Relaxed point defects in ZrC5W2TiTa (P3m1)

Each is one defect in a periodic cell, named by the atoms that it adds and removes. Nearby atoms may have rearranged, and its site needn't be the most stable one. Unless it was free, the lattice is the bulk crystal's, which may come from another functional.

Cu in place of one Zr atom (C45CuTa9Ti9W18Zr8), relaxed in r2SCAN:
90
Lattice="-9.1972 0 0 4.5986 -7.965 0 0 0 13.3996" pbc="T T T"
Zr -6.092 -5.361 0.022
Zr -3.1 -5.361 0.022
Zr 0.003 -5.308 0.035
Zr -7.689 -2.595 0.022
Zr -1.503 -2.595 0.022
Zr -6.193 -0.004 0.022
Zr -2.999 -0.004 0.022
C -4.596 -6.233 1.488
C -1.541 -6.2 1.473
C 1.547 -6.2 1.473
C -6.14 -3.545 1.451
C -3.052 -3.545 1.451
C 0.003 -3.526 1.473
C -7.696 -0.864 1.488
C -4.596 -0.87 1.451
C -1.496 -0.864 1.488
W -3.064 -7.079 2.708
W 0.003 -7.078 2.722
W 3.069 -7.079 2.708
W -4.596 -4.412 2.713
W -1.529 -4.424 2.722
W 1.535 -4.424 2.721
W -6.119 -1.774 2.713
W -3.073 -1.774 2.713
W 0.003 -1.768 2.708
C -4.596 -6.185 4.011
C -1.529 -6.193 4.022
C 1.534 -6.193 4.022
C -6.128 -3.538 4.012
C -3.064 -3.538 4.012
C 0.003 -3.54 4.022
C -7.654 -0.888 4.011
C -4.596 -0.885 4.012
C -1.538 -0.888 4.012
Ti -4.596 -7.963 5.268
Ti -1.53 -7.963 5.284
Ti 1.536 -7.963 5.284
Ti -6.129 -5.308 5.284
Ti -3.062 -5.308 5.284
Ti 0.003 -5.308 5.299
Ti -7.662 -2.654 5.284
Ti -4.596 -2.653 5.29
Ti -1.53 -2.654 5.284
C -3.061 -7.077 6.528
C 0.003 -7.078 6.542
C 3.067 -7.077 6.529
C -4.596 -4.42 6.535
C -1.53 -4.424 6.542
C 1.535 -4.424 6.542
C -6.126 -1.77 6.535
C -3.066 -1.77 6.536
C 0.003 -1.771 6.529
W -4.596 -6.193 7.805
W -1.529 -6.193 7.819
W 1.535 -6.193 7.819
W -6.127 -3.538 7.818
W -3.064 -3.538 7.818
W 0.003 -3.539 7.819
W -7.661 -0.883 7.805
W -4.596 -0.885 7.818
W -1.53 -0.883 7.805
C -3.07 -7.083 9.146
C 3.076 -7.082 9.146
C 0.003 -1.76 9.146
C 0.003 -7.082 9.174
C -4.596 -4.424 9.167
C -1.533 -4.422 9.174
C 1.539 -4.422 9.174
C -6.129 -1.768 9.167
C -3.062 -1.768 9.167
Ta -4.596 -6.2 10.658
Ta -1.518 -6.187 10.701
Ta 1.524 -6.187 10.701
Ta 0.003 -3.552 10.701
Ta -6.14 -3.545 10.686
Ta -3.051 -3.545 10.686
Ta -7.667 -0.88 10.658
Ta -4.596 -0.87 10.686
Ta -1.525 -0.88 10.658
C -3.038 -7.064 11.904
C 3.043 -7.064 11.904
C 0.003 -1.797 11.904
C 0.003 -7.079 11.993
C -4.596 -4.434 11.984
C -1.531 -4.423 11.993
C 1.536 -4.423 11.993
C -6.137 -1.763 11.985
C -3.054 -1.763 11.985
Cu -4.596 -7.963 12.903
Zr -4.596 -2.654 13.373

Cu in place of one Ti atom (C45CuTa9Ti8W18Zr9), relaxed in r2SCAN:
90
Lattice="-9.1972 0 0 4.5986 -7.965 0 0 0 13.3996" pbc="T T T"
Zr -4.596 -7.963 0.006
C -4.596 -6.188 1.461
C -1.533 -6.195 1.458
C 1.539 -6.195 1.458
C -6.129 -3.539 1.453
C -3.062 -3.539 1.453
C 0.003 -3.535 1.458
C -7.657 -0.886 1.461
C -4.596 -0.882 1.453
C -1.534 -0.886 1.461
W -3.062 -7.078 2.715
W 0.003 -7.076 2.711
W 3.068 -7.078 2.715
W -4.596 -4.41 2.698
W -1.528 -4.424 2.711
W 1.534 -4.424 2.711
W -6.117 -1.775 2.698
W -3.074 -1.775 2.698
W 0.003 -1.769 2.715
C -4.596 -6.185 3.979
C -1.537 -6.197 4.012
C 1.543 -6.197 4.013
C -6.13 -3.539 4.002
C -3.061 -3.539 4.002
C 0.003 -3.53 4.013
C -7.654 -0.888 3.979
C -4.596 -0.882 4.002
C -1.537 -0.888 3.979
Cu -4.596 -7.964 5.288
Ti -6.107 -5.343 5.276
Ti -3.085 -5.343 5.276
Ti 0.003 -5.308 5.282
Ti -4.596 -2.653 5.285
Ti -7.681 -2.617 5.276
Ti -1.511 -2.617 5.276
Ti -6.17 0 5.276
Ti -3.022 0 5.276
C 0.003 -7.076 6.54
C -4.596 -4.433 6.527
C -1.528 -4.425 6.54
C 1.534 -4.424 6.54
C -6.137 -1.764 6.527
C -3.054 -1.763 6.527
C -3.049 -7.07 6.566
C 3.054 -7.07 6.566
C 0.003 -1.785 6.566
W -4.596 -6.198 7.808
W -1.524 -6.19 7.813
W 1.529 -6.19 7.814
W -6.13 -3.539 7.804
W -3.062 -3.539 7.804
W 0.003 -3.546 7.814
W -7.666 -0.881 7.808
W -4.596 -0.882 7.804
W -1.526 -0.881 7.808
C -3.062 -7.078 9.167
C 0.003 -7.082 9.171
C 3.068 -7.078 9.167
C -4.596 -4.427 9.161
C -1.533 -4.422 9.171
C 1.538 -4.422 9.171
C -6.132 -1.767 9.161
C -3.06 -1.767 9.161
C 0.003 -1.769 9.167
Ta -4.596 -6.196 10.671
Ta -1.533 -6.195 10.675
Ta 1.539 -6.195 10.676
Ta -6.127 -3.538 10.665
Ta -3.065 -3.538 10.665
Ta 0.003 -3.535 10.676
Ta -7.664 -0.882 10.671
Ta -4.596 -0.885 10.665
Ta -1.527 -0.882 10.671
C -3.064 -7.079 11.978
C 0.003 -7.076 11.975
C 3.069 -7.079 11.978
C -4.596 -4.425 11.972
C -1.528 -4.425 11.975
C 1.533 -4.425 11.975
C -6.13 -1.767 11.972
C -3.061 -1.767 11.972
C 0.003 -1.768 11.978
Zr -1.53 -7.964 13.393
Zr 1.536 -7.964 13.393
Zr -6.128 -5.308 13.393
Zr -3.064 -5.308 13.393
Zr 0.003 -5.308 13.391
Zr -7.661 -2.653 13.393
Zr -4.596 -2.653 13.382
Zr -1.531 -2.653 13.393

Cu in place of one Ta atom (C45CuTa8Ti9W18Zr9), relaxed in r2SCAN:
90
Lattice="-9.1972 0 0 4.5986 -7.965 0 0 0 13.3996" pbc="T T T"
Zr -4.599 -2.646 0.011
Zr -6.123 -0.005 0.011
Zr -3.074 -0.005 0.011
C -4.599 -6.195 1.448
C -1.534 -6.193 1.45
C 1.534 -6.193 1.45
C -6.132 -3.542 1.45
C -3.065 -3.542 1.45
C 0 -3.54 1.446
C -7.666 -0.885 1.45
C -1.531 -0.885 1.45
C -4.599 -0.885 1.455
W -3.071 -7.077 2.71
W 0 -7.073 2.701
W 3.071 -7.077 2.71
W -4.599 -4.432 2.71
W -1.535 -4.426 2.7
W 1.535 -4.426 2.7
W -6.137 -1.773 2.701
W -3.06 -1.773 2.701
W 0 -1.768 2.7
C -4.599 -6.195 4.018
C -1.539 -6.193 4.006
C 1.539 -6.193 4.006
C -6.13 -3.547 4.006
C -3.067 -3.547 4.006
C 0 -3.54 4.001
C -7.669 -0.88 4.006
C -4.599 -0.885 4
C -1.528 -0.88 4.006
Ti -4.599 -7.962 5.304
Ti -1.535 -7.964 5.274
Ti 1.535 -7.964 5.274
Ti -6.129 -5.312 5.304
Ti -3.069 -5.312 5.304
Ti 0 -5.311 5.281
Ti -7.663 -2.654 5.281
Ti -4.599 -2.658 5.274
Ti -1.534 -2.654 5.281
C 0 -7.082 6.518
C -1.533 -4.425 6.52
C 1.533 -4.425 6.52
C -6.13 -1.769 6.518
C -3.067 -1.769 6.518
C 0 -1.77 6.52
C -3.077 -7.073 6.558
C 3.077 -7.073 6.558
C -4.599 -4.438 6.558
W -1.518 -6.2 7.808
W 1.518 -6.2 7.808
W -6.134 -3.525 7.808
W -3.063 -3.525 7.808
W 0 -3.54 7.805
W -7.652 -0.895 7.808
W -4.599 -0.885 7.795
W -1.545 -0.895 7.808
W -4.599 -6.195 7.938
C -2.957 -7.143 9.111
C 2.957 -7.143 9.111
C -4.599 -4.299 9.111
C 0 -7.085 9.162
C -1.534 -4.426 9.163
C 1.534 -4.426 9.163
C -6.127 -1.768 9.162
C -3.07 -1.768 9.162
C 0 -1.769 9.163
Ta -1.559 -6.237 10.666
Ta 1.559 -6.237 10.666
Ta -6.083 -3.542 10.666
Ta -3.115 -3.542 10.666
Ta 0 -3.54 10.667
Ta -4.599 -0.885 10.65
Ta -7.641 -0.842 10.666
Ta -1.556 -0.842 10.666
Cu -4.599 -6.195 10.928
C -1.541 -4.43 11.949
C 1.541 -4.43 11.949
C 0 -1.761 11.949
C -3.032 -7.1 11.978
C 0 -7.066 11.963
C 3.032 -7.1 11.978
C -4.599 -4.386 11.978
C -6.144 -1.777 11.963
C -3.053 -1.777 11.963
Zr -3.058 -5.305 13.381
Zr 0 -5.307 13.375
Zr 3.058 -5.305 13.381
Zr -1.531 -2.656 13.375
Zr 1.531 -2.656 13.375
Zr 0 -0.009 13.381

Cu in place of one W atom (C45CuTa9Ti9W17Zr9), relaxed in r2SCAN:
90
Lattice="-9.1972 0 0 4.5986 -7.965 0 0 0 13.3996" pbc="T T T"
C -4.596 -6.193 1.455
C -1.537 -6.191 1.46
C 1.542 -6.192 1.46
C -6.127 -3.545 1.46
C -3.065 -3.545 1.46
C 0.003 -3.538 1.468
C -7.666 -0.879 1.46
C -4.596 -0.883 1.457
C -1.525 -0.879 1.46
W -3.067 -7.076 2.72
W 0.003 -7.074 2.719
W 3.073 -7.076 2.72
W -4.596 -4.428 2.72
W -1.532 -4.424 2.724
W 1.538 -4.424 2.725
W -6.133 -1.771 2.719
W -3.059 -1.771 2.719
W 0.003 -1.766 2.725
C -4.596 -6.193 4.034
C -1.534 -6.192 4.016
C 1.54 -6.192 4.016
C -6.127 -3.543 4.016
C -3.064 -3.543 4.016
C 0.003 -3.538 4.019
C -7.665 -0.88 4.016
C -4.596 -0.883 4.004
C -1.527 -0.88 4.016
Ti -4.596 -2.642 5.244
Ti -6.119 -0.004 5.244
Ti -3.073 -0.004 5.244
Ti -4.595 -7.963 5.307
Ti -6.128 -5.308 5.307
Ti -3.063 -5.309 5.307
Ti 0.003 -5.308 5.258
Ti -7.661 -2.653 5.257
Ti -1.53 -2.653 5.257
C 0.003 -7.075 6.519
C -1.542 -4.43 6.541
C 1.548 -4.43 6.542
C -6.132 -1.77 6.519
C -3.06 -1.77 6.519
C 0.003 -1.755 6.541
C -3.016 -7.106 6.559
C 3.022 -7.105 6.56
C -4.596 -4.369 6.559
Cu -4.595 -6.193 7.632
W -1.501 -6.219 7.811
W 1.507 -6.219 7.812
W -6.121 -3.501 7.811
W -3.071 -3.501 7.811
W 0.003 -3.539 7.81
W -7.625 -0.896 7.811
W -4.596 -0.883 7.821
W -1.567 -0.896 7.812
C -1.532 -4.425 9.135
C 1.537 -4.424 9.135
C 0.003 -1.767 9.135
C -2.905 -7.169 9.243
C 2.91 -7.17 9.244
C 0.003 -7.08 9.174
C -4.596 -4.241 9.243
C -6.127 -1.767 9.174
C -3.065 -1.768 9.174
Ta -4.596 -6.193 10.559
Ta -1.538 -6.175 10.659
Ta 1.543 -6.175 10.659
Ta -6.141 -3.554 10.66
Ta -3.051 -3.555 10.659
Ta 0.003 -3.538 10.696
Ta -7.681 -0.886 10.66
Ta -4.596 -0.884 10.7
Ta -1.51 -0.886 10.659
C -3.073 -7.073 11.953
C 0.003 -7.094 11.98
C 3.078 -7.073 11.953
C -4.596 -4.434 11.953
C -1.521 -4.418 12.003
C 1.527 -4.418 12.003
C -6.115 -1.76 11.98
C -3.077 -1.76 11.98
C 0.003 -1.779 12.003
Zr -4.596 -7.959 13.361
Zr -1.538 -7.958 13.387
Zr 1.544 -7.959 13.387
Zr -6.125 -5.311 13.361
Zr -3.067 -5.311 13.361
Zr 0.003 -5.307 13.39
Zr -7.662 -2.654 13.39
Zr -4.596 -2.663 13.387
Zr -1.529 -2.654 13.39

Cu in place of one C atom (C44CuTa9Ti9W18Zr9), relaxed in r2SCAN:
90
Lattice="-9.1972 0 0 4.5986 -7.965 0 0 0 13.3996" pbc="T T T"
C -1.506 -6.191 1.422
C 1.512 -6.192 1.422
C -6.142 -3.519 1.422
C -3.049 -3.519 1.422
C -7.652 -0.905 1.422
C -4.596 -0.883 1.438
C -1.54 -0.905 1.422
C 0.003 -3.539 1.475
C -4.596 -6.194 1.612
W -2.914 -7.165 2.642
W 2.919 -7.165 2.642
W -4.596 -4.251 2.642
W 0.003 -7.076 2.71
W -1.538 -4.428 2.724
W 1.544 -4.428 2.724
W -6.131 -1.77 2.71
W -3.061 -1.77 2.71
W 0.003 -1.759 2.724
Cu -4.596 -6.193 3.99
C -1.512 -6.2 4.019
C 1.518 -6.2 4.019
C -6.132 -3.519 4.019
C -3.06 -3.519 4.019
C 0.003 -3.538 3.998
C -7.647 -0.896 4.019
C -4.596 -0.883 4.014
C -1.545 -0.896 4.019
Ti -1.533 -7.962 5.278
Ti 1.538 -7.962 5.278
Ti 0.003 -5.326 5.276
Ti -4.596 -2.656 5.278
Ti -7.646 -2.644 5.275
Ti -1.546 -2.644 5.276
Ti -2.941 -5.238 5.391
Ti 2.947 -5.238 5.391
Ti 0.003 -0.138 5.391
C -3.057 -7.082 6.536
C 0.003 -7.086 6.534
C 3.063 -7.082 6.536
C -4.596 -4.416 6.536
C -6.122 -1.764 6.534
C -3.07 -1.764 6.534
C -1.512 -4.413 6.556
C 1.518 -4.413 6.556
C 0.003 -1.789 6.556
W -4.596 -6.193 7.795
W -1.529 -6.2 7.816
W 1.534 -6.2 7.816
W -6.124 -3.534 7.816
W -3.068 -3.534 7.816
W 0.003 -3.538 7.812
W -7.655 -0.881 7.816
W -4.596 -0.883 7.807
W -1.536 -0.881 7.816
C -3.065 -7.077 9.163
C 0.003 -7.08 9.16
C 3.071 -7.077 9.163
C -4.596 -4.426 9.163
C -1.532 -4.425 9.166
C 1.538 -4.424 9.166
C -6.127 -1.767 9.16
C -3.065 -1.767 9.16
C 0.003 -1.766 9.166
Ta -4.596 -6.193 10.667
Ta -1.532 -6.188 10.672
Ta 1.538 -6.188 10.672
Ta -6.132 -3.543 10.672
Ta -3.059 -3.543 10.672
Ta 0.003 -3.538 10.672
Ta -7.667 -0.884 10.672
Ta -4.596 -0.883 10.672
Ta -1.524 -0.884 10.672
C -3.062 -7.079 11.974
C 0.003 -7.082 11.966
C 3.068 -7.079 11.974
C -4.596 -4.423 11.974
C -1.542 -4.431 11.976
C 1.548 -4.431 11.976
C -6.126 -1.767 11.966
C -3.066 -1.767 11.966
C 0.003 -1.754 11.976
Zr -4.596 -7.955 13.389
Zr -6.121 -5.313 13.389
Zr -3.071 -5.313 13.389
Zr 0.003 -5.306 13.363
Zr -7.664 -2.655 13.363
Zr -4.596 -2.65 13.355
Zr -1.528 -2.655 13.363
Zr -6.126 0 13.355
Zr -3.066 0 13.355
